Relaxed structures from a DFT study of (CH3)2NNH2 adsorbed on Rh(111) precovered with 6.0 N per nm²

They can include metastable forms and reference structures, such as a clean host or a free molecule. Learned potentials proposed many of the starting structures, and made any amorphous part.

A slab (C2H8N8Rh64), relaxed in rev-vdW-DF2 with the first 32 atoms held:
82
Lattice="10.7803 0 0 -5.3901 9.336 0 0 0 25" pbc="T T F"
Rh 0 1.556 6
Rh 2.695 1.556 6
Rh 5.39 1.556 6
Rh 8.085 1.556 6
Rh -1.347 3.89 6
Rh 1.347 3.89 6
Rh 4.043 3.89 6
Rh 6.738 3.89 6
Rh -2.695 6.224 6
Rh 0 6.224 6
Rh 2.695 6.224 6
Rh 5.39 6.224 6
Rh -4.043 8.558 6
Rh -1.348 8.558 6
Rh 1.348 8.558 6
Rh 4.043 8.558 6
Rh 1.347 0.778 8.2
Rh 4.043 0.778 8.2
Rh 6.738 0.778 8.2
Rh 9.433 0.778 8.2
Rh 0 3.112 8.2
Rh 2.695 3.112 8.2
Rh 5.39 3.112 8.2
Rh 8.085 3.112 8.2
Rh -1.347 5.446 8.2
Rh 1.347 5.446 8.2
Rh 4.043 5.446 8.2
Rh 6.738 5.446 8.2
Rh -2.695 7.78 8.2
Rh 0 7.78 8.2
Rh 2.695 7.78 8.2
Rh 5.39 7.78 8.2
Rh 8.082 0.001 10.331
Rh 4.034 2.332 10.324
Rh -0.004 4.677 10.327
Rh -1.343 6.996 10.33
Rh 4.04 7.001 10.328
Rh 5.393 0.004 10.37
Rh -1.344 2.332 10.369
Rh 1.343 2.339 10.373
Rh 6.734 2.35 10.397
Rh -2.688 4.671 10.395
Rh 2.699 4.667 10.367
Rh 5.404 4.657 10.398
Rh -4.042 7.006 10.355
Rh 1.353 7.003 10.418
Rh -2.694 9.331 10.377
Rh 5.372 9.325 10.357
Rh 0.025 1.523 12.628
Rh 5.394 1.57 12.579
Rh 8.085 1.63 12.595
Rh -1.352 3.844 12.616
Rh 1.367 3.917 12.595
Rh 4.053 3.897 12.577
Rh -2.735 6.247 12.596
Rh 2.73 6.179 12.612
Rh 5.448 6.199 12.597
Rh -4.063 8.588 12.627
Rh -1.314 8.584 12.596
Rh 1.324 8.603 12.6
Rh 0.009 6.23 12.724
Rh 4.015 8.541 12.711
Rh 2.674 1.546 12.803
Rh 6.811 3.943 12.796
N 7.988 0.105 13.699
N 4.135 2.391 13.729
N 0.016 4.533 13.726
N 4.086 6.873 13.724
N -1.456 7.101 13.704
N 1.253 0.718 13.832
N 6.718 4.01 15.06
H 4.744 3.699 15.242
H 5.181 5.299 15.2
H 6.317 1.933 15.274
H 8.047 2.392 15.336
H -2.088 4.74 15.297
H -3.361 6 15.276
C 7.034 2.677 15.641
N 5.431 4.38 15.592
C 7.679 4.994 15.627
H 6.966 2.752 16.738
H 7.603 4.956 16.726

A slab (C2H8N8Rh64), relaxed in rev-vdW-DF2 with the first 32 atoms held:
82
Lattice="10.7803 0 0 -5.3901 9.336 0 0 0 25" pbc="T T F"
Rh 0 1.556 6
Rh 2.695 1.556 6
Rh 5.39 1.556 6
Rh 8.085 1.556 6
Rh -1.347 3.89 6
Rh 1.347 3.89 6
Rh 4.043 3.89 6
Rh 6.738 3.89 6
Rh -2.695 6.224 6
Rh 0 6.224 6
Rh 2.695 6.224 6
Rh 5.39 6.224 6
Rh -4.043 8.558 6
Rh -1.348 8.558 6
Rh 1.348 8.558 6
Rh 4.043 8.558 6
Rh 1.347 0.778 8.2
Rh 4.043 0.778 8.2
Rh 6.738 0.778 8.2
Rh 9.433 0.778 8.2
Rh 0 3.112 8.2
Rh 2.695 3.112 8.2
Rh 5.39 3.112 8.2
Rh 8.085 3.112 8.2
Rh -1.347 5.446 8.2
Rh 1.347 5.446 8.2
Rh 4.043 5.446 8.2
Rh 6.738 5.446 8.2
Rh -2.695 7.78 8.2
Rh 0 7.78 8.2
Rh 2.695 7.78 8.2
Rh 5.39 7.78 8.2
Rh 1.35 2.341 10.349
Rh 5.393 4.691 10.347
Rh 8.077 4.67 10.342
Rh 1.34 6.996 10.327
Rh 0.001 9.327 10.343
Rh 2.697 9.33 10.34
Rh 0.009 0.009 10.359
Rh 2.687 0.006 10.375
Rh -1.348 2.336 10.364
Rh 4.051 2.342 10.386
Rh 6.732 2.341 10.362
Rh 0.001 4.66 10.38
Rh 2.699 4.68 10.363
Rh -1.341 7 10.356
Rh 4.043 6.998 10.385
Rh 6.729 7.002 10.377
Rh 6.755 3.824 12.585
Rh 1.387 3.898 12.601
Rh 4.034 3.931 12.576
Rh -1.404 3.951 12.636
Rh 2.705 6.245 12.592
Rh -2.62 6.286 12.597
Rh -4.038 8.491 12.603
Rh -1.373 8.63 12.618
Rh 1.36 8.577 12.585
Rh 4.061 8.613 12.566
Rh 5.423 1.511 12.651
Rh -0.024 1.593 12.738
Rh 8.081 1.574 12.658
Rh 2.726 1.567 12.778
Rh 0.002 6.226 12.791
Rh 5.427 6.286 12.772
N 5.405 4.546 13.678
N 1.459 7.098 13.726
N 4.146 0.73 13.841
N 9.361 0.728 13.806
N 1.341 2.459 13.783
N -1.433 5.426 13.825
N -4.343 8.374 14.703
N 5.798 7.093 15.013
H -4.986 9.142 14.951
H 3.875 7.965 15.212
H -3.466 8.474 15.233
H -3.093 6.171 15.271
H 4.053 6.306 15.841
C 6.725 6.254 15.793
C 4.539 7.287 15.761
H 6.287 5.252 15.869
H 6.864 6.684 16.802
H 4.748 7.687 16.77

A slab (C2H8N8Rh64), relaxed in rev-vdW-DF2 with the first 32 atoms held:
82
Lattice="10.7803 0 0 -5.3901 9.336 0 0 0 25" pbc="T T F"
Rh 0 1.556 6
Rh 2.695 1.556 6
Rh 5.39 1.556 6
Rh 8.085 1.556 6
Rh -1.347 3.89 6
Rh 1.347 3.89 6
Rh 4.043 3.89 6
Rh 6.738 3.89 6
Rh -2.695 6.224 6
Rh 0 6.224 6
Rh 2.695 6.224 6
Rh 5.39 6.224 6
Rh -4.043 8.558 6
Rh -1.348 8.558 6
Rh 1.348 8.558 6
Rh 4.043 8.558 6
Rh 1.347 0.778 8.2
Rh 4.043 0.778 8.2
Rh 6.738 0.778 8.2
Rh 9.433 0.778 8.2
Rh 0 3.112 8.2
Rh 2.695 3.112 8.2
Rh 5.39 3.112 8.2
Rh 8.085 3.112 8.2
Rh -1.347 5.446 8.2
Rh 1.347 5.446 8.2
Rh 4.043 5.446 8.2
Rh 6.738 5.446 8.2
Rh -2.695 7.78 8.2
Rh 0 7.78 8.2
Rh 2.695 7.78 8.2
Rh 5.39 7.78 8.2
Rh 5.389 0.009 10.325
Rh -1.342 2.331 10.349
Rh 4.046 2.329 10.324
Rh 8.082 4.667 10.327
Rh 4.031 6.998 10.322
Rh 2.707 0.004 10.38
Rh 1.344 2.335 10.373
Rh 6.741 2.337 10.416
Rh -0.015 4.657 10.358
Rh 2.694 4.665 10.381
Rh 5.39 4.669 10.369
Rh -4.045 7.01 10.384
Rh -1.341 6.998 10.373
Rh 1.343 7.007 10.379
Rh -5.38 9.333 10.394
Rh 2.699 9.333 10.359
Rh 8.1 1.512 12.598
Rh 2.668 1.581 12.578
Rh 1.331 3.925 12.632
Rh 4.075 3.907 12.603
Rh 6.709 3.942 12.606
Rh 0.032 6.192 12.634
Rh 5.386 6.232 12.587
Rh -2.696 6.299 12.603
Rh -1.345 8.512 12.615
Rh -3.98 8.602 12.642
Rh 1.363 8.591 12.604
Rh 4.042 8.553 12.566
Rh 0.055 1.532 12.711
Rh 5.398 1.564 12.723
Rh -1.386 3.892 12.689
Rh 2.688 6.221 12.83
N 9.39 2.265 13.724
N 3.932 2.422 13.719
N 7.971 4.787 13.717
N 0.006 9.204 13.739
N 1.258 5.384 13.843
N 4.157 7.08 13.759
N -4.239 8.66 14.75
H 5.868 7.904 14.951
N 0.586 0.591 15.182
H -3.357 8.465 15.244
H 2.502 1.464 15.322
H 4.045 9.11 15.402
C 1.58 1.379 15.912
C 10.146 0.391 15.968
H 9.69 1.376 16.129
H 1.172 2.388 16.056
H 1.799 0.925 16.899
H 4.982 9.252 16.942

A slab (C2H8N8Rh64), relaxed in rev-vdW-DF2 with the first 32 atoms held:
82
Lattice="10.7803 0 0 -5.3901 9.336 0 0 0 25" pbc="T T F"
Rh 0 1.556 6
Rh 2.695 1.556 6
Rh 5.39 1.556 6
Rh 8.085 1.556 6
Rh -1.347 3.89 6
Rh 1.347 3.89 6
Rh 4.043 3.89 6
Rh 6.738 3.89 6
Rh -2.695 6.224 6
Rh 0 6.224 6
Rh 2.695 6.224 6
Rh 5.39 6.224 6
Rh -4.043 8.558 6
Rh -1.348 8.558 6
Rh 1.348 8.558 6
Rh 4.043 8.558 6
Rh 1.347 0.778 8.2
Rh 4.043 0.778 8.2
Rh 6.738 0.778 8.2
Rh 9.433 0.778 8.2
Rh 0 3.112 8.2
Rh 2.695 3.112 8.2
Rh 5.39 3.112 8.2
Rh 8.085 3.112 8.2
Rh -1.347 5.446 8.2
Rh 1.347 5.446 8.2
Rh 4.043 5.446 8.2
Rh 6.738 5.446 8.2
Rh -2.695 7.78 8.2
Rh 0 7.78 8.2
Rh 2.695 7.78 8.2
Rh 5.39 7.78 8.2
Rh 4.036 2.35 10.319
Rh 2.691 4.67 10.344
Rh -4.044 7.009 10.314
Rh -1.355 7.001 10.342
Rh 2.689 9.334 10.331
Rh 0 0.002 10.372
Rh 5.393 0.006 10.373
Rh 1.359 2.343 10.373
Rh 6.733 2.343 10.376
Rh 9.435 2.324 10.352
Rh -0.002 4.663 10.364
Rh 5.402 4.661 10.434
Rh 8.067 4.663 10.39
Rh 1.35 6.995 10.376
Rh 4.05 7.011 10.372
Rh -2.687 9.333 10.37
Rh 2.716 1.503 12.61
Rh 0.053 1.583 12.64
Rh 5.42 1.584 12.551
Rh 8.07 1.597 12.586
Rh -1.341 3.903 12.634
Rh -2.682 6.198 12.562
Rh 5.388 6.247 12.572
Rh -0.04 6.276 12.629
Rh 2.739 6.259 12.594
Rh -1.311 8.55 12.643
Rh -4.025 8.628 12.613
Rh 4.069 8.593 12.591
Rh 4.052 3.902 12.688
Rh 1.325 3.941 12.802
Rh 6.815 3.863 12.793
Rh 1.346 8.549 12.809
N -4.02 7.018 13.638
N 8.194 0.095 13.712
N 4.076 2.203 13.703
N -0.083 3.075 13.806
N 2.715 4.83 13.776
N -0.087 7.733 13.838
N 6.807 3.925 15.057
H 4.82 4.182 15.223
H 5.694 5.589 15.194
H 5.854 2.039 15.306
H 7.644 2.006 15.348
H -1.878 4.054 15.319
H -2.719 5.635 15.253
N 5.669 4.637 15.584
C 8.006 4.605 15.623
C 6.751 2.562 15.655
H 7.909 4.612 16.721
H 6.717 2.668 16.75

A slab (N6Rh64), relaxed in rev-vdW-DF2 with the first 32 atoms held:
70
Lattice="10.7803 0 0 -5.3901 9.336 0 0 0 25" pbc="T T F"
Rh 0 1.556 6
Rh 2.695 1.556 6
Rh 5.39 1.556 6
Rh 8.085 1.556 6
Rh -1.347 3.89 6
Rh 1.347 3.89 6
Rh 4.043 3.89 6
Rh 6.738 3.89 6
Rh -2.695 6.224 6
Rh 0 6.224 6
Rh 2.695 6.224 6
Rh 5.39 6.224 6
Rh -4.043 8.558 6
Rh -1.348 8.558 6
Rh 1.348 8.558 6
Rh 4.043 8.558 6
Rh 1.347 0.778 8.2
Rh 4.043 0.778 8.2
Rh 6.738 0.778 8.2
Rh 9.433 0.778 8.2
Rh 0 3.112 8.2
Rh 2.695 3.112 8.2
Rh 5.39 3.112 8.2
Rh 8.085 3.112 8.2
Rh -1.347 5.446 8.2
Rh 1.347 5.446 8.2
Rh 4.043 5.446 8.2
Rh 6.738 5.446 8.2
Rh -2.695 7.78 8.2
Rh 0 7.78 8.2
Rh 2.695 7.78 8.2
Rh 5.39 7.78 8.2
Rh 5.392 4.671 10.318
Rh 8.08 4.665 10.347
Rh 1.339 6.995 10.331
Rh 0.003 9.325 10.344
Rh 0.006 0.013 10.371
Rh 2.694 0.015 10.359
Rh -1.345 2.334 10.372
Rh 1.346 2.34 10.357
Rh 4.051 2.343 10.388
Rh 6.734 2.341 10.365
Rh -0.001 4.66 10.382
Rh 2.7 4.676 10.373
Rh -1.34 6.998 10.364
Rh 4.035 7.001 10.375
Rh 6.736 6.995 10.35
Rh 2.7 9.33 10.354
Rh -4.029 8.482 12.518
Rh 5.426 1.527 12.643
Rh 6.743 3.844 12.595
Rh 1.381 3.902 12.593
Rh 4.043 3.944 12.591
Rh -1.411 3.959 12.64
Rh 2.714 6.248 12.591
Rh -2.657 6.297 12.635
Rh 5.422 6.295 12.61
Rh -1.399 8.629 12.629
Rh 1.356 8.581 12.58
Rh 4.099 8.582 12.648
Rh 8.065 1.584 12.653
Rh -0.021 1.581 12.801
Rh 2.727 1.571 12.795
Rh -0.01 6.229 12.799
N 5.409 4.695 13.644
N 1.451 7.094 13.703
N 4.163 0.74 13.821
N 9.327 0.738 13.791
N 1.351 2.476 13.778
N -1.454 5.439 13.821
